Relaxed surfaces of Sc3TaN4 (Cmmm)

Miller indices refer to the conventional cell with roughly a = 6.4 Å, b = 8.9 Å, c = 3.2 Å. A slab's termination, or an adsorbate's site, needn't be the most stable one. Unless it was free, the lattice is the bulk crystal's, which may come from another functional.

A (201) slab (16 N, 12 Sc and 4 Ta atoms), relaxed in RPBE:
32
Lattice="6.3546 0 0 0.0113 6.3546 0 0 0 21.716" pbc="T T F"
Sc 4.758 1.579 7.539
N 3.218 3.212 7.505
N 6.287 3.233 7.471
Sc 1.588 4.755 7.539
N 3.244 6.281 7.471
N 6.291 6.28 7.467
Sc 1.588 1.585 7.558
Ta 4.771 4.763 7.687
N 1.604 1.602 9.696
N 4.742 1.613 9.696
N 1.622 4.739 9.696
N 4.754 4.746 9.673
Sc 0.025 0.025 9.773
Sc 3.158 0.021 9.765
Ta 3.15 3.144 9.796
Sc 0.026 3.158 9.765
Ta 1.636 1.633 11.92
Sc 4.76 4.752 11.944
N 0.031 0.031 12.043
N 3.163 0.038 12.02
Sc 4.759 1.619 11.951
N 0.043 3.163 12.02
N 3.181 3.175 12.02
Sc 1.627 4.756 11.951
Ta 0.014 0.014 14.029
Sc 3.197 0.021 14.177
N 4.853 1.544 14.245
N 1.567 1.564 14.211
Sc 0.027 3.197 14.177
Sc 3.198 3.192 14.158
N 1.553 4.85 14.245
N 4.86 4.851 14.249

A (201) slab with N added as an adsorbate (17 N, 12 Sc and 4 Ta atoms), relaxed in RPBE with the first 16 atoms held:
33
Lattice="6.3546 0 0 0.0113 6.3546 0 0 0 21.716" pbc="T T F"
N 6.287 3.233 6.221
N 3.244 6.281 6.221
N 6.291 6.28 6.217
Sc 1.588 1.585 6.308
Sc 4.758 1.579 6.289
N 3.218 3.212 6.255
Sc 1.588 4.755 6.289
Ta 4.771 4.763 6.437
N 1.604 1.602 8.446
N 4.742 1.613 8.446
N 1.622 4.739 8.446
N 4.754 4.746 8.423
Sc 0.025 0.025 8.523
Sc 3.158 0.021 8.515
Ta 3.15 3.144 8.546
Sc 0.026 3.158 8.515
Ta 1.642 1.639 10.639
Sc 4.782 1.615 10.732
Sc 1.624 4.78 10.732
Sc 4.785 4.777 10.722
N 0.059 0.059 10.82
N 3.159 0.053 10.773
N 0.058 3.16 10.772
N 3.187 3.181 10.765
N 4.787 4.779 12.789
Ta 0.046 0.047 12.904
Sc 3.148 3.146 12.888
N 1.548 1.546 12.998
N 4.852 1.591 12.966
Sc 6.358 3.245 13.035
N 1.598 4.85 12.966
Sc 3.256 6.353 13.037
N 5.175 5.169 14.117

A (201) slab with N added as an adsorbate (17 N, 12 Sc and 4 Ta atoms), relaxed in RPBE with the first 16 atoms held:
33
Lattice="6.3546 0 0 0.0113 6.3546 0 0 0 21.716" pbc="T T F"
N 6.287 3.233 6.221
N 3.244 6.281 6.221
N 6.291 6.28 6.217
Sc 1.588 1.585 6.308
Sc 4.758 1.579 6.289
N 3.218 3.212 6.255
Sc 1.588 4.755 6.289
Ta 4.771 4.763 6.437
N 1.604 1.602 8.446
N 4.742 1.613 8.446
N 1.622 4.739 8.446
N 4.754 4.746 8.423
Sc 0.025 0.025 8.523
Sc 3.158 0.021 8.515
Ta 3.15 3.144 8.546
Sc 0.026 3.158 8.515
Ta 1.65 1.626 10.676
Sc 4.789 1.595 10.728
Sc 1.619 4.767 10.707
Sc 4.779 4.753 10.715
N 0.048 0.024 10.808
N 3.159 0.04 10.772
N 0.062 3.158 10.766
N 3.183 3.173 10.768
N 4.783 1.612 12.81
N 1.604 1.563 12.913
Sc 3.152 3.24 12.891
Ta 0.049 6.341 12.899
Sc 3.242 0.034 13.027
Sc 0.01 3.147 13.026
N 4.859 4.811 12.96
N 1.545 4.858 13.045
N 5.205 1.233 14.131

A (201) slab with N added as an adsorbate (17 N, 12 Sc and 4 Ta atoms), relaxed in RPBE with the first 16 atoms held:
33
Lattice="6.3546 0 0 0.0113 6.3546 0 0 0 21.716" pbc="T T F"
N 6.287 3.233 6.221
N 3.244 6.281 6.221
N 6.291 6.28 6.217
Sc 1.588 1.585 6.308
Sc 4.758 1.579 6.289
N 3.218 3.212 6.255
Sc 1.588 4.755 6.289
Ta 4.771 4.763 6.437
N 1.604 1.602 8.446
N 4.742 1.613 8.446
N 1.622 4.739 8.446
N 4.754 4.746 8.423
Sc 0.025 0.025 8.523
Sc 3.158 0.021 8.515
Ta 3.15 3.144 8.546
Sc 0.026 3.158 8.515
N 0.055 0.055 10.665
Ta 1.614 1.611 10.725
N 3.144 0.049 10.79
Sc 4.82 1.556 10.821
N 0.055 3.144 10.79
N 3.17 3.164 10.763
Sc 1.565 4.817 10.821
Sc 4.783 4.774 10.777
N 1.573 1.57 12.858
N 4.76 1.595 12.989
Sc 3.201 3.196 12.967
N 1.603 4.757 12.989
N 4.787 4.778 12.986
Sc 3.17 0.004 13.064
Sc 0.01 3.17 13.064
Ta 6.358 6.347 13.395
N 0.083 0.083 15.147

A (201) slab with H added as an adsorbate (1 H, 16 N, 12 Sc and 4 Ta atoms), relaxed in RPBE with the first 16 atoms held:
33
Lattice="6.3546 0 0 0.0113 6.3546 0 0 0 21.716" pbc="T T F"
N 6.287 3.233 6.221
N 3.244 6.281 6.221
N 6.291 6.28 6.217
Sc 1.588 1.585 6.308
Sc 4.758 1.579 6.289
N 3.218 3.212 6.255
Sc 1.588 4.755 6.289
Ta 4.771 4.763 6.437
N 1.604 1.602 8.446
N 4.742 1.613 8.446
N 1.622 4.739 8.446
N 4.754 4.746 8.423
Sc 0.025 0.025 8.523
Sc 3.158 0.021 8.515
Ta 3.15 3.144 8.546
Sc 0.026 3.158 8.515
Ta 1.615 1.613 10.691
Sc 4.786 1.589 10.727
Sc 1.597 4.784 10.728
Sc 4.785 4.777 10.711
N 0.036 0.035 10.764
N 3.156 0.04 10.776
N 0.045 3.156 10.776
N 3.177 3.172 10.761
N 1.581 1.579 12.914
Sc 3.195 3.191 12.892
Sc 3.167 0.029 12.959
N 4.829 1.549 12.974
Sc 0.036 3.171 12.96
N 1.556 4.828 12.972
N 4.854 4.846 12.995
Ta 6.339 6.331 12.998
H 0.082 0.08 14.834

A (201) slab with H added as an adsorbate (1 H, 16 N, 12 Sc and 4 Ta atoms), relaxed in RPBE with the first 16 atoms held:
33
Lattice="6.3546 0 0 0.0113 6.3546 0 0 0 21.716" pbc="T T F"
N 6.287 3.233 6.221
N 3.244 6.281 6.221
N 6.291 6.28 6.217
Sc 1.588 1.585 6.308
Sc 4.758 1.579 6.289
N 3.218 3.212 6.255
Sc 1.588 4.755 6.289
Ta 4.771 4.763 6.437
N 1.604 1.602 8.446
N 4.742 1.613 8.446
N 1.622 4.739 8.446
N 4.754 4.746 8.423
Sc 0.025 0.025 8.523
Sc 3.158 0.021 8.515
Ta 3.15 3.144 8.546
Sc 0.026 3.158 8.515
Sc 4.75 1.63 10.72
Ta 1.663 1.66 10.676
Sc 1.638 4.747 10.72
Sc 4.739 4.731 10.715
N 0.031 0.031 10.789
N 3.162 0.045 10.777
N 0.05 3.162 10.777
N 3.18 3.174 10.787
Ta 0.012 0.012 12.765
N 1.56 1.557 12.914
Sc 3.197 0.03 12.973
N 4.878 1.528 12.966
Sc 0.036 3.197 12.973
N 1.537 4.875 12.966
N 4.885 4.876 12.963
Sc 3.2 3.195 13.162
H 3.176 3.17 15.049

A (201) slab with OH added as an adsorbate (1 H, 16 N, 1 O, 12 Sc and 4 Ta atoms), relaxed in RPBE with the first 16 atoms held:
34
Lattice="6.3546 0 0 0.0113 6.3546 0 0 0 21.716" pbc="T T F"
N 6.287 3.233 6.221
N 3.244 6.281 6.221
N 6.291 6.28 6.217
Sc 1.588 1.585 6.308
Sc 4.758 1.579 6.289
N 3.218 3.212 6.255
Sc 1.588 4.755 6.289
Ta 4.771 4.763 6.437
N 1.604 1.602 8.446
N 4.742 1.613 8.446
N 1.622 4.739 8.446
N 4.754 4.746 8.423
Sc 0.025 0.025 8.523
Sc 3.158 0.021 8.515
Ta 3.15 3.144 8.546
Sc 0.026 3.158 8.515
Ta 1.63 1.625 10.677
Sc 4.792 1.59 10.729
Sc 1.602 4.787 10.721
Sc 4.783 4.773 10.717
N 0.04 0.039 10.819
N 3.165 0.042 10.769
N 0.048 3.16 10.769
N 3.184 3.175 10.761
Sc 3.186 0.028 12.935
N 1.583 1.574 12.896
Sc 0.029 3.176 12.934
Sc 3.2 3.192 12.889
N 4.828 1.558 12.986
N 1.561 4.831 12.974
N 4.841 4.827 12.955
Ta 0.022 6.332 13.05
O 0.095 0.016 15.046
H 5.839 0.562 15.56

A (201) slab with OH added as an adsorbate (1 H, 16 N, 1 O, 12 Sc and 4 Ta atoms), relaxed in RPBE with the first 16 atoms held:
34
Lattice="6.3546 0 0 0.0113 6.3546 0 0 0 21.716" pbc="T T F"
N 6.287 3.233 6.221
N 3.244 6.281 6.221
N 6.291 6.28 6.217
Sc 1.588 1.585 6.308
Sc 4.758 1.579 6.289
N 3.218 3.212 6.255
Sc 1.588 4.755 6.289
Ta 4.771 4.763 6.437
N 1.604 1.602 8.446
N 4.742 1.613 8.446
N 1.622 4.739 8.446
N 4.754 4.746 8.423
Sc 0.025 0.025 8.523
Sc 3.158 0.021 8.515
Ta 3.15 3.144 8.546
Sc 0.026 3.158 8.515
Sc 4.747 1.633 10.72
Ta 1.664 1.662 10.669
Sc 1.641 4.745 10.72
Sc 4.736 4.728 10.716
N 0.03 0.03 10.79
N 3.163 0.043 10.774
N 0.049 3.163 10.774
N 3.176 3.171 10.795
Ta 0.012 0.012 12.764
Sc 3.194 0.037 12.946
N 1.563 1.56 12.916
Sc 0.043 3.194 12.946
N 4.884 1.526 12.973
N 1.535 4.882 12.973
N 4.889 4.881 12.967
Sc 3.21 3.205 13.289
O 3.2 3.195 15.206
H 3.186 3.196 16.167
